Relaxed structures from a DFT study of Y in place of Zr paired with a vacancy of O at the 180° domain wall on (010) in polar orthorhombic (Pca21) ZrO2

They can include metastable forms and reference structures, such as a clean host or a free molecule. Learned potentials proposed many of the starting structures, and made any amorphous part.

The defect with the wall at one place (O111YZr55, charge +1), relaxed in r2SCAN+rVV10:
167
Lattice="5.0826 5.2714 0 -5.0826 5.2714 0 0.0007 0.0002 35.3542" pbc="T T T"
O -1.229 1.375 0.224
O -3.771 6.53 0.226
O 1.312 6.53 0.226
O -1.229 6.647 0.224
Zr 0.072 2.813 1.156
Zr -2.469 5.096 1.157
Zr 2.614 5.096 1.157
Zr 0.073 8.085 1.155
O -3.115 3.31 2.127
O 1.968 3.31 2.127
O -0.572 4.603 2.127
O -0.572 9.874 2.127
O -0.556 1.969 2.902
O -3.096 5.947 2.902
O 1.986 5.947 2.903
O -0.556 7.24 2.902
Zr 0.103 0.176 3.853
Zr 0.103 5.448 3.853
Zr -2.437 7.743 3.854
Zr 2.645 7.743 3.855
O -1.169 3.882 4.834
O -3.709 4.041 4.833
O 1.373 4.041 4.833
O -1.169 9.153 4.834
O -1.16 1.243 5.242
O -1.16 6.513 5.242
O -3.702 6.682 5.242
O 1.38 6.681 5.243
Zr 0.102 2.813 6.189
Zr -2.44 5.115 6.192
Zr 2.643 5.115 6.192
Zr 0.102 8.083 6.192
O -3.126 3.341 7.197
O 1.955 3.342 7.197
O -0.585 4.588 7.199
O -0.583 9.861 7.196
O -0.57 1.959 7.925
O -3.11 5.973 7.926
O 1.975 5.97 7.929
O -0.568 7.233 7.927
Zr 0.117 0.186 8.885
Zr 0.119 5.449 8.888
Zr -2.425 7.757 8.888
Zr 2.663 7.755 8.886
O -1.152 3.877 9.888
O -3.693 4.055 9.886
O 1.386 4.055 9.893
O -1.155 9.163 9.883
O -1.135 1.249 10.295
O -1.137 6.521 10.284
O -3.681 6.698 10.282
O 1.406 6.698 10.289
Zr 0.12 2.816 11.243
Zr -2.419 5.125 11.226
Zr 2.663 5.13 11.236
Zr 0.126 8.104 11.212
O 1.975 3.351 12.243
O -0.555 4.599 12.234
O -0.555 9.875 12.244
O -3.116 3.353 12.264
O -0.553 1.97 13.02
O -3.096 5.965 12.956
O 2.008 5.983 12.987
O -0.549 7.24 12.958
Zr 0.132 0.186 13.945
Zr 0.123 5.499 13.909
Zr -2.377 7.752 13.899
Zr 2.664 7.776 13.948
O -1.137 3.945 14.895
O 1.394 4.069 14.909
O -1.155 9.181 14.893
O -3.682 4.077 14.993
O -3.641 6.72 15.272
O 1.413 6.726 15.33
O -1.121 6.512 15.354
O -1.099 1.329 15.472
Zr 0.217 2.912 16.116
Zr -2.431 5.123 16.331
Zr 2.659 5.141 16.326
Zr 0.093 8.101 16.316
O 1.853 3.421 17.348
O 4.384 4.559 17.252
O -3.253 3.434 17.448
O -0.687 4.338 17.401
O -3.224 6.129 17.902
O 2.013 6.058 18.036
O -0.599 7.14 18.01
Zr 0.099 5.388 19.047
Zr -2.439 7.726 19.048
Y -4.926 5.274 19.074
Zr 2.486 7.785 19.183
O -1.146 3.816 19.989
O 1.391 4.046 20.017
O -1.188 9.009 20.114
O -3.673 3.965 20.17
O -1.21 1.287 20.274
O -1.17 6.415 20.38
O -3.668 6.686 20.436
O 1.317 6.633 20.455
Zr 0.111 2.77 21.41
Zr 2.656 5.083 21.427
Zr -2.417 5.095 21.485
Zr 0.069 8.02 21.491
O -3.13 3.289 22.433
O 1.958 3.315 22.393
O -0.573 4.567 22.377
O -0.572 9.867 22.37
O -0.617 1.919 23.105
O 1.926 5.93 23.131
O -3.154 5.938 23.156
O -0.647 7.183 23.157
Zr 0.048 0.154 24.145
Zr 2.595 7.706 24.148
Zr 0.055 5.412 24.151
Zr -2.507 7.719 24.153
O 1.284 3.875 25.072
O -1.252 3.991 25.058
O 3.826 3.993 25.053
O 1.286 9.144 25.071
O -1.228 6.512 25.51
O 3.863 6.511 25.501
O -3.773 6.628 25.506
O 1.313 6.619 25.5
Zr 0.016 2.795 26.474
Zr -2.525 5.077 26.466
Zr 2.562 5.078 26.469
Zr 0.017 8.064 26.464
O -1.879 3.287 27.408
O -4.424 4.589 27.411
O 0.663 4.589 27.412
O -1.88 8.559 27.407
O 0.664 1.948 28.191
O -1.881 5.93 28.189
O 3.206 5.934 28.186
O 0.665 7.218 28.185
Zr 0.011 0.157 29.166
Zr 0.009 5.43 29.165
Zr -2.531 7.724 29.166
Zr 2.55 7.724 29.167
O 1.277 3.867 30.111
O -1.265 4.018 30.11
O 3.818 4.019 30.11
O 1.277 9.138 30.111
O -1.258 1.382 30.53
O -3.799 6.505 30.532
O 1.282 6.505 30.53
O -1.258 6.654 30.531
Zr 0.012 2.799 31.497
Zr -2.529 5.092 31.5
Zr 2.553 5.092 31.499
Zr 0.011 8.07 31.498
O -1.874 3.3 32.453
O -4.417 4.594 32.452
O 0.665 4.595 32.452
O -1.874 8.571 32.453
O 0.68 1.962 33.232
O -1.862 5.936 33.232
O 3.22 5.936 33.232
O 0.681 7.233 33.231
Zr 0.037 0.174 34.196
Zr 0.038 5.445 34.196
Zr -2.504 7.727 34.197
Zr 2.579 7.727 34.197
O -1.203 3.894 35.132
O -3.743 4.011 35.131
O 1.339 4.011 35.131
O -1.203 9.165 35.132
